Relaxed surfaces of InTcFe2 (I4/mmm)

Miller indices refer to the conventional cell with roughly a = 2.9 Å, c = 28.2 Å. A slab's termination, or an adsorbate's site, needn't be the most stable one. Unless it was free, the lattice is the bulk crystal's, which may come from another functional.

A (001) slab (4 Fe, 2 In and 2 Tc atoms, net moment 9.6 μB), relaxed in r2SCAN:
8
Lattice="2.9258 0 0 0 2.9258 0 0 0 25.5714" pbc="T T F"
In 0 0 7.178
Tc 1.463 1.463 9.256
Fe 0 0 10.682
Fe 1.463 1.463 12.099
Fe 0 0 13.473
Fe 1.463 1.463 14.89
Tc 0 0 16.315
In 1.463 1.463 18.394

A (112) slab (20 Fe, 10 In and 10 Tc atoms, net moment 47.4 μB), relaxed in r2SCAN:
40
Lattice="4.1377 0 0 0 14.1846 0 0 0 24.2504" pbc="T T F"
In 0 2.496 6.384
Tc 2.069 3.783 7.536
Fe 0 5.114 7.758
Fe 2.069 6.465 8.018
Fe 0 7.77 8.265
Fe 2.069 9.136 8.506
In 2.069 12.414 8.593
In 2.069 1.215 8.71
Tc 0 10.448 8.844
Tc 0 3.236 9.415
Fe 2.069 4.655 9.786
Fe 0 6.049 10.011
Fe 2.069 7.402 10.265
Fe 0 8.777 10.578
Tc 2.069 10.216 10.744
In 0 0.867 10.999
In 0 12.21 11.039
Tc 2.069 2.813 11.435
Fe 0 4.23 11.714
Fe 2.069 5.668 11.995
Fe 0 7.008 12.255
Fe 2.069 8.446 12.537
Tc 0 9.862 12.815
In 2.069 0.466 13.211
In 2.069 11.809 13.252
Tc 0 2.46 13.507
Fe 2.069 3.899 13.672
Fe 0 5.274 13.985
Fe 2.069 6.627 14.239
Fe 0 8.021 14.464
Tc 2.069 9.44 14.835
Tc 2.069 2.228 15.407
In 0 11.461 15.54
In 0 0.262 15.658
Fe 0 3.54 15.744
Fe 2.069 4.906 15.985
Fe 0 6.211 16.232
Fe 2.069 7.561 16.493
Tc 0 8.893 16.714
In 2.069 10.18 17.867

A (112) slab (32 Fe, 16 In and 16 Tc atoms, net moment 74.4 μB), relaxed in r2SCAN:
64
Lattice="4.1377 0 0 0 14.1846 0 0 0 30.3905" pbc="T T F"
In 0 2.524 6.436
Tc 2.069 3.757 7.635
Fe 0 5.085 7.826
Fe 2.069 6.419 8.051
Fe 0 7.713 8.253
Fe 2.069 9.066 8.446
In 2.069 12.364 8.452
Tc 0 10.387 8.742
In 2.069 1.194 8.762
Tc 0 3.249 9.517
Fe 2.069 4.668 9.878
Fe 0 6.052 10.075
Fe 2.069 7.394 10.287
Fe 0 8.762 10.539
Tc 2.069 10.2 10.645
In 0 12.231 10.829
In 0 0.89 11.037
Tc 2.069 2.866 11.547
Fe 0 4.284 11.809
Fe 2.069 5.709 12.095
Fe 0 7.058 12.321
Fe 2.069 8.484 12.52
Tc 0 9.891 12.734
In 2.069 11.882 12.965
In 2.069 0.544 13.198
Tc 0 2.528 13.57
Fe 2.069 3.937 13.824
Fe 0 5.364 14.082
Fe 2.069 6.736 14.319
Fe 0 8.16 14.552
Tc 2.069 9.569 14.768
In 0 11.557 15.087
In 0 0.214 15.303
Tc 2.069 2.202 15.622
Fe 0 3.611 15.838
Fe 2.069 5.035 16.071
Fe 0 6.407 16.308
Fe 2.069 7.834 16.567
Tc 0 9.243 16.82
In 2.069 11.226 17.193
In 2.069 14.073 17.425
Tc 0 1.88 17.657
Fe 2.069 3.286 17.871
Fe 0 4.713 18.069
Fe 2.069 6.061 18.296
Fe 0 7.487 18.582
Tc 2.069 8.905 18.843
In 0 10.881 19.354
In 0 13.725 19.562
Tc 2.069 1.571 19.745
Fe 0 3.008 19.852
Fe 2.069 4.377 20.103
Fe 0 5.719 20.316
Fe 2.069 7.103 20.513
Tc 0 8.522 20.874
Tc 0 1.383 21.648
In 2.069 10.577 21.628
Fe 2.069 2.705 21.944
In 2.069 13.591 21.939
Fe 0 4.058 22.138
Fe 2.069 5.352 22.34
Fe 0 6.686 22.565
Tc 2.069 8.014 22.756
In 0 9.247 23.954

A (114) slab (24 Fe, 12 In and 12 Tc atoms, net moment 56.5 μB), relaxed in r2SCAN:
48
Lattice="4.1377 0 0 2.0688 14.6302 0 0 0 27.51" pbc="T T F"
In 4.138 2.848 6.425
Tc 2.069 3.836 7.844
Fe 4.138 5.087 8.284
In 2.069 1.262 8.746
Fe 2.069 6.356 8.743
Fe 4.138 7.579 9.181
Fe 2.069 8.873 9.602
Tc 4.138 2.996 9.657
Tc 4.138 10.093 10.112
In 2.069 12.028 10.055
Fe 2.069 4.306 10.232
In 4.138 0.274 10.722
Fe 4.138 5.637 10.677
Fe 2.069 6.918 11.129
Tc 2.069 2.224 11.578
Fe 4.138 8.221 11.633
Tc 2.069 9.607 11.975
Fe 4.138 3.585 12.075
In 4.138 11.532 12.495
Fe 2.069 4.948 12.587
In 4.138 14.308 12.901
Fe 4.138 6.248 13.053
Tc 4.138 1.555 13.505
Fe 2.069 7.628 13.521
Fe 2.069 2.906 13.989
Tc 4.138 8.979 14.005
Fe 4.138 4.287 14.457
In 2.069 10.856 14.609
Fe 2.069 5.586 14.923
In 2.069 13.633 15.015
Fe 4.138 6.949 15.435
Tc 2.069 0.927 15.535
Fe 4.138 2.313 15.877
Tc 2.069 8.31 15.932
Fe 2.069 3.616 16.381
Fe 4.138 4.898 16.833
In 4.138 10.26 16.788
Fe 2.069 6.228 17.278
Tc 4.138 0.441 17.398
In 4.138 13.137 17.455
Fe 2.069 1.662 17.908
Tc 4.138 7.538 17.853
Fe 4.138 2.955 18.329
Fe 2.069 4.179 18.767
In 2.069 9.272 18.764
Fe 4.138 5.448 19.226
Tc 2.069 6.698 19.666
In 4.138 7.687 21.085

A (101) slab (16 Fe, 8 In and 8 Tc atoms, net moment 43.6 μB), relaxed in r2SCAN:
32
Lattice="2.9258 0 0 -1.4629 14.109 0 0 0 25.3554" pbc="T T F"
Tc 1.463 3.38 7.587
Fe 1.463 6.327 7.622
In 0 0.999 7.807
Fe 1.463 8.985 8.054
In 1.463 12.22 8.141
Fe 0 4.878 8.862
Fe 0 7.489 9.237
Tc 0 10.291 9.565
Tc 1.463 2.962 9.837
Fe 1.463 5.911 10.523
Fe 1.463 8.692 10.88
In 0 0.866 11.084
In 1.463 12.144 11.226
Fe 0 4.195 11.625
Fe 0 7.104 12.106
Tc 0 9.981 12.417
Tc 1.463 2.611 12.938
Fe 1.463 5.489 13.25
Fe 1.463 8.397 13.731
In 0 0.448 14.129
In 1.463 11.726 14.272
Fe 0 3.901 14.476
Fe 0 6.681 14.832
Tc 0 9.63 15.519
Tc 1.463 2.302 15.79
Fe 1.463 5.103 16.118
Fe 1.463 7.715 16.493
In 0 0.373 17.214
Fe 0 3.607 17.301
In 1.463 11.593 17.549
Fe 0 6.266 17.733
Tc 0 9.212 17.768

A (103) slab (16 Fe, 8 In and 8 Tc atoms, net moment 41.6 μB), relaxed in r2SCAN with the first 14 atoms held:
32
Lattice="2.9258 0 0 -1.4629 14.7032 0 0 0 25.4686" pbc="T T F"
Fe 0 6.472 10.843
In 1.463 11.572 10.905
Tc 1.463 2.025 10.985
Tc 0 9.185 11.691
Fe 1.463 4.738 11.833
In 1.463 14.341 11.771
Fe 1.463 7.393 12.664
Fe 0 2.943 12.805
Fe 0 5.599 13.635
In 1.463 10.699 13.697
Tc 1.463 1.152 13.777
Tc 0 8.312 14.484
Fe 1.463 3.865 14.626
In 1.463 13.468 14.564
Fe 0 4.656 7.407
In 1.463 12.245 7.98
Fe 0 7.495 8.126
Tc 1.463 2.878 8.344
In 0 0.485 8.69
Tc 0 10.002 8.968
Fe 1.463 5.617 9.051
Fe 1.463 8.238 9.926
Fe 0 3.842 10.089
Fe 1.463 6.494 15.379
Fe 0 2.099 15.543
Fe 0 4.719 16.418
Tc 1.463 0.335 16.5
In 1.463 9.852 16.779
Tc 0 7.459 17.125
Fe 1.463 2.841 17.343
In 1.463 12.795 17.489
Fe 1.463 5.681 18.062

A (215) slab (32 Fe, 16 In and 16 Tc atoms, net moment 78 μB), relaxed in r2SCAN with the first 26 atoms held:
64
Lattice="6.5422 0 0 -3.2711 14.4092 0 0 0 24.9518" pbc="T T F"
Fe 4.58 7.508 10.4
Fe 0 8.98 10.729
In 2.617 2.601 10.872
Tc 4.58 4.74 11.045
Fe 1.963 10.515 11.043
Fe 0 6.271 11.36
Tc -2.617 12.046 11.358
In -0.654 14.184 11.531
Fe 1.963 7.805 11.674
Fe 3.925 9.277 12.003
In 0 2.898 12.147
Tc 1.963 5.037 12.32
Fe -0.654 10.812 12.317
Fe 3.925 6.568 12.635
Tc 1.308 12.343 12.632
In 0 0.072 12.805
Fe -0.654 8.102 12.949
Fe 1.308 9.574 13.277
In 3.925 3.195 13.421
Tc -0.654 5.334 13.594
Fe 3.271 11.109 13.591
Fe 1.308 6.865 13.909
Tc -1.308 12.64 13.906
In 3.925 0.369 14.08
Fe 3.271 8.399 14.223
Fe -1.308 9.872 14.552
In 0.876 12.431 7.192
Fe 3.201 9.54 7.369
Tc -1.417 11.024 7.703
Fe 3.223 6.857 8.003
In 1.571 2.064 8.13
Fe -1.332 8.34 8.219
Fe 0.639 9.892 8.57
In -1.879 13.607 8.595
Tc 3.109 4.317 8.669
Fe 5.245 5.672 8.862
Tc 2.742 11.435 8.851
Fe 0.702 7.165 9.091
In 5.247 2.478 9.226
Fe 2.621 8.679 9.489
Tc 0.749 4.451 9.744
Fe -1.94 10.16 9.872
In 1.956 13.912 10.003
Tc -0.026 11.763 10.074
Fe 2.628 6.056 10.214
Fe 0.643 11.324 14.738
In 1.315 3.467 14.949
Tc 3.297 5.616 14.878
Fe -1.331 7.219 15.079
Tc 2.522 12.928 15.208
Fe 0.65 8.701 15.463
In 1.295 0.493 15.726
Fe 2.569 10.214 15.861
Tc 0.529 5.944 16.101
Fe -1.974 11.708 16.09
Tc 0.162 13.062 16.282
In 5.15 3.772 16.357
Fe 2.632 7.488 16.382
Fe -1.939 9.04 16.733
In 4.971 0.906 16.822
Fe 0.048 10.522 16.949
Tc 4.689 6.355 17.249
Fe 0.07 7.84 17.583
In 2.396 4.948 17.76

A (217) slab (36 Fe, 18 In and 18 Tc atoms, net moment 86.5 μB), relaxed in r2SCAN with the first 26 atoms held:
72
Lattice="6.5422 0 0 0.6542 14.7613 0 0 0 25.4545" pbc="T T F"
Fe 3.925 7.107 10.771
Fe 5.888 8.663 10.952
Fe 1.308 10.158 11.152
Fe 3.271 11.714 11.332
In 6.542 0.65 11.502
Tc 5.234 13.266 11.514
In 3.925 3.815 11.846
Tc 5.888 5.961 11.833
Fe 1.308 7.513 12.015
Fe 3.271 9.069 12.196
Fe 5.234 10.564 12.396
Fe 0.654 12.12 12.576
In 3.925 1.056 12.746
Tc 2.617 13.672 12.758
In 1.308 4.221 13.089
Tc 3.271 6.367 13.077
Fe 5.234 7.919 13.259
Fe 0.654 9.475 13.439
Fe 2.617 10.97 13.64
Fe 4.58 12.526 13.82
In 1.308 1.462 13.99
Tc 6.542 14.078 14.002
In 5.234 4.627 14.333
Tc 0.654 6.772 14.321
Fe 2.617 8.325 14.503
Fe 4.58 9.881 14.683
In 2.202 13.321 7.337
Fe 0.53 7.315 7.418
Fe 2.503 8.914 7.538
Fe 4.521 10.389 7.73
In 5.514 2.628 7.919
Tc 6.449 11.944 7.945
Tc 0.5 4.898 8.303
Fe 2.61 6.301 8.351
Fe 4.631 7.804 8.445
In 5.997 14.592 8.627
Fe 6.583 9.364 8.664
Fe 2.004 10.944 8.885
In 2.668 3.14 8.954
Tc 4.083 12.47 9.075
Tc 4.696 5.142 9.336
Fe 6.556 6.808 9.655
Fe 1.985 8.256 9.733
Fe 3.949 9.751 9.929
In 2.619 0.253 10.011
Fe 5.927 11.258 10.182
Tc 1.286 12.889 10.283
In 6.601 3.347 10.619
Tc 1.943 5.531 10.598
Fe 6.541 11.363 14.834
Fe 1.961 12.932 15.026
In 5.18 1.957 15.196
Tc 3.972 14.493 15.214
Tc 4.603 7.157 15.572
Fe 6.515 8.77 15.634
In 2.619 5.033 15.813
Fe 1.931 10.272 15.887
Fe 3.854 11.755 16.17
Fe 5.837 13.165 16.26
Tc 0.53 0.124 16.456
In 2.559 2.143 16.845
Tc 1.819 7.58 16.765
Fe 3.919 9.144 16.917
Fe 5.908 10.692 17.119
In 6.443 5.45 17.193
Fe 1.335 12.206 17.266
Fe 3.321 13.812 17.42
Tc 4.76 0.428 17.452
In 6.306 2.648 17.923
Tc 5.995 8.095 17.874
Fe 1.387 9.616 18.079
In 3.702 6.732 18.497

A (211) slab (32 Fe, 16 In and 16 Tc atoms, net moment 79.4 μB), relaxed in r2SCAN:
64
Lattice="6.5422 0 0 1.9627 14.0482 0 0 0 24.5707" pbc="T T F"
In 6.124 12.23 7.301
In 4.362 1.333 7.519
Fe 3.951 7.746 7.534
Tc 3.792 10.382 7.497
Fe 3.96 4.996 7.639
Fe 5.954 9.151 8.008
Fe 5.914 6.374 8.166
Tc 5.806 3.59 8.416
Tc 1.531 10.563 8.497
In 1.41 1.781 8.566
In 3.326 12.882 8.596
Fe 1.387 7.767 8.662
Fe 1.337 4.96 8.859
Fe 3.323 9.128 9.423
Tc 3.373 3.568 9.535
Fe 3.305 6.429 9.453
Tc 5.189 10.722 9.771
Fe 5.3 7.859 10.025
Fe 5.25 5.109 10.235
In 7.24 12.726 10.175
In 5.35 1.521 10.365
Fe 7.217 9.35 10.548
Fe 7.239 6.501 10.707
Tc 0.635 3.637 10.842
Tc 2.629 10.813 11.073
Fe 2.614 7.92 11.327
Fe 2.629 5.071 11.449
In 2.591 1.679 11.54
In 4.541 12.875 11.49
Fe 4.585 9.428 11.852
Fe 4.574 6.596 12.037
Tc 4.579 3.689 12.166
Tc 6.542 10.908 12.405
Fe 6.548 8.001 12.533
Fe 6.537 5.168 12.718
In 1.988 12.918 13.031
In 6.581 1.722 13.081
Fe 1.95 9.525 13.121
Fe 1.966 6.677 13.244
Tc 1.951 3.783 13.498
Tc 3.944 10.96 13.729
Fe 3.883 8.095 13.863
Fe 3.905 5.247 14.022
In 5.771 13.076 14.206
Fe 5.872 9.487 14.336
In 3.882 1.871 14.396
Fe 5.822 6.738 14.546
Tc 5.933 3.875 14.8
Tc 7.749 11.029 15.036
Fe 1.257 5.469 15.148
Fe 1.275 8.168 15.118
Fe 3.243 9.636 15.712
Fe 3.193 6.83 15.908
In 1.254 1.715 15.975
In 3.169 12.815 16.005
Tc 3.048 4.034 16.074
Tc 5.316 11.006 16.155
Fe 5.208 8.223 16.405
Fe 5.168 5.445 16.563
Fe 7.162 9.6 16.931
Fe 7.171 6.851 17.036
Tc 0.788 4.215 17.074
In 6.76 13.264 17.052
In 4.998 2.367 17.27

A (217) slab (36 Fe, 18 In and 18 Tc atoms, net moment 85.5 μB), relaxed in r2SCAN with the first 28 atoms held:
72
Lattice="6.5422 0 0 0.6542 14.7613 0 0 0 25.4347" pbc="T T F"
Fe 2.617 8.325 10.571
Fe 4.58 9.881 10.751
Fe 6.542 11.376 10.952
Fe 1.963 12.931 11.132
In 5.234 1.868 11.302
Tc 3.925 14.484 11.314
In 2.617 5.033 11.645
Tc 4.58 7.178 11.633
Fe 6.542 8.731 11.815
Fe 1.963 10.286 11.995
Fe 3.925 11.782 12.196
Fe 5.888 13.337 12.376
In 2.617 2.274 12.546
Tc 0.654 0.128 12.558
In 6.542 5.439 12.889
Tc 1.963 7.584 12.877
Fe 3.925 9.137 13.059
Fe 5.888 10.692 13.239
Fe 1.308 12.188 13.439
Fe 3.271 13.743 13.62
Tc 4.58 0.534 13.801
In 6.542 2.68 13.789
In 3.925 5.844 14.133
Tc 5.888 7.99 14.121
Fe 1.308 9.543 14.303
Fe 3.271 11.098 14.483
Fe 5.234 12.594 14.683
Fe 0.654 14.149 14.864
In 0.888 14.492 7.106
Fe 1.164 10.135 7.386
Fe 3.171 11.627 7.512
In 4.171 3.836 7.722
Tc 5.123 13.14 7.741
Tc 5.728 6.075 8.158
Fe 1.272 7.537 8.194
Fe 3.244 9.064 8.278
In 4.039 1.026 8.433
Fe 5.267 10.557 8.467
Fe 0.673 12.147 8.691
In 1.372 4.361 8.793
Tc 2.756 13.69 8.878
Tc 3.399 6.371 9.157
Fe 5.267 8.074 9.365
Fe 0.681 9.477 9.556
Fe 2.636 10.977 9.726
In 1.308 1.474 9.808
Fe 4.615 12.484 9.986
Tc 6.524 14.109 10.08
In 5.287 4.55 10.436
Tc 0.615 6.764 10.405
Tc 2.002 0.948 15.03
In 3.872 3.162 14.999
Tc 3.289 8.365 15.355
Fe 5.198 9.99 15.448
In 1.309 6.238 15.627
Fe 0.635 11.497 15.708
Fe 2.59 12.997 15.879
Fe 4.546 14.4 16.07
Tc 5.76 1.342 16.277
In 1.245 3.352 16.642
Tc 0.516 8.784 16.557
Fe 2.598 10.327 16.744
In 5.12 6.686 17.002
Fe 4.547 11.917 16.968
Fe 1.345 0.175 17.24
Fe 6.569 13.41 17.156
Tc 3.431 1.638 17.277
In 4.989 3.877 17.713
Tc 4.69 9.334 17.694
Fe 6.642 10.847 17.923
Fe 2.107 12.339 18.049
In 2.383 7.983 18.329

A (219) slab (36 Fe, 18 In and 18 Tc atoms, net moment 86.3 μB), relaxed in r2SCAN with the first 24 atoms held:
72
Lattice="6.5422 0 0 -1.9627 15.2182 0 0 0 24.3833" pbc="T T F"
Tc 3.271 7.019 10.84
In 3.925 1.7 10.943
Fe 5.234 8.581 10.894
Fe 0.654 10.146 10.946
In 1.308 4.882 11.027
Fe 2.617 11.653 11.024
Fe 4.58 13.218 11.076
Tc 0 14.78 11.131
Tc 0.654 7.525 12.046
In 1.308 2.206 12.15
Fe 2.617 9.087 12.1
In 5.234 5.388 12.234
Fe 4.58 10.653 12.153
Fe 0 12.159 12.23
Tc 5.888 0.068 12.337
Fe 1.963 13.725 12.283
Tc 4.58 8.032 13.253
Fe 0 9.594 13.307
In 5.234 2.712 13.356
In 2.617 5.894 13.44
Fe 1.963 11.159 13.36
Fe 3.925 12.665 13.437
Tc 3.271 0.575 13.544
Fe -0.654 14.231 13.49
In 3.519 14.525 6.963
In 2.835 3.396 7.203
Fe -0.067 7.014 7.418
Tc 4.393 5.642 7.498
Fe 1.881 8.581 7.464
Fe 3.823 10.189 7.527
Fe -0.691 11.655 7.588
Tc 1.229 13.202 7.697
In 2.721 0.664 8.146
In 0.047 3.979 8.237
Tc 2.085 6.016 8.46
Fe 3.968 7.771 8.515
Fe -0.582 9.179 8.497
Fe 1.373 10.684 8.597
Fe 3.321 12.276 8.704
Tc -1.154 13.807 8.772
In 0.003 1.195 9.505
Tc -0.708 6.511 9.669
Fe 1.305 8.078 9.734
Fe 3.271 9.681 9.782
Fe -1.283 11.163 9.842
In 3.972 4.291 9.868
Tc 2.594 14.312 9.94
Fe 0.694 12.67 9.972
Tc 1.986 8.5 14.444
Fe 3.885 10.141 14.411
In 2.57 3.303 14.515
Fe -0.68 11.649 14.541
Fe 1.309 13.131 14.601
Fe 3.275 14.733 14.649
Tc 0.708 1.083 14.714
In -0.003 6.399 14.878
Tc -0.809 9.005 15.612
Fe 1.258 10.536 15.679
Fe 3.207 12.128 15.786
Tc 4.457 1.578 15.923
Fe -1.381 13.633 15.887
Fe 0.611 15.04 15.868
In -0.047 3.614 16.147
In 3.822 6.929 16.237
Tc 3.35 9.61 16.687
Fe -1.272 11.157 16.795
Tc 2.15 1.951 16.886
Fe 0.756 12.623 16.856
Fe 2.699 14.23 16.919
Fe 0.067 0.58 16.965
In 3.708 4.198 17.18
In 1.061 8.287 17.42

A (215) slab (32 Fe, 16 In and 16 Tc atoms, net moment 77.9 μB), relaxed in r2SCAN with the first 24 atoms held:
64
Lattice="6.5422 0 0 -3.2711 14.4092 0 0 0 24.322" pbc="T T F"
Fe -1.308 9.872 10.414
In 1.308 3.492 10.557
Tc 3.271 5.631 10.731
Fe 0.654 11.406 10.728
Fe -1.308 7.162 11.045
Tc 2.617 12.937 11.043
In 1.308 0.666 11.216
Fe 0.654 8.696 11.36
Fe 2.617 10.169 11.688
In 5.234 3.789 11.832
Tc 0.654 5.928 12.005
Fe -1.963 11.703 12.002
Fe 2.617 7.459 12.32
Tc 0 13.234 12.317
In 5.234 0.963 12.49
Fe -1.963 8.993 12.634
Fe 0 10.466 12.962
In 2.617 4.086 13.106
Tc 4.58 6.225 13.279
Fe 1.963 12 13.277
Fe 0 7.756 13.594
Tc -2.617 13.531 13.591
In 2.617 1.26 13.765
Fe 1.963 9.29 13.908
In -0.55 13.212 6.887
Fe -0.006 6.254 7.37
Tc 3.613 11.819 7.445
Fe 1.908 7.795 7.651
In 0.374 2.965 7.776
Fe 3.9 9.287 7.909
In 0.111 0.079 8.29
Tc 1.948 5.151 8.349
Fe -0.694 10.797 8.281
Fe 3.952 6.631 8.51
Tc 1.453 12.29 8.518
Fe -0.593 8.133 8.797
In 3.983 3.254 8.954
Fe 1.364 9.646 9.117
Tc -0.634 5.318 9.469
Fe 3.318 11.058 9.629
In 3.924 0.338 9.661
Tc -1.356 12.65 9.776
Fe 1.304 6.939 9.853
Fe 3.278 8.403 10.097
Fe 3.918 10.759 14.225
Tc 2.011 6.512 14.546
Fe -0.65 12.223 14.469
In 0.001 4.414 14.661
Fe 3.878 8.103 14.693
Tc 1.288 13.844 14.853
Fe -0.71 9.515 15.205
In -0.057 1.499 15.368
Fe 1.247 11.029 15.525
Tc -0.799 6.871 15.804
Fe 3.245 12.531 15.812
In 3.814 4.674 16.032
Fe 1.349 8.364 16.041
Tc -1.294 14.011 15.973
Fe 3.296 9.875 16.413
In 3.551 1.788 16.546
Fe -1.254 11.367 16.67
Tc 3.583 7.343 16.877
Fe 0.66 12.907 16.952
In 1.205 5.95 17.435
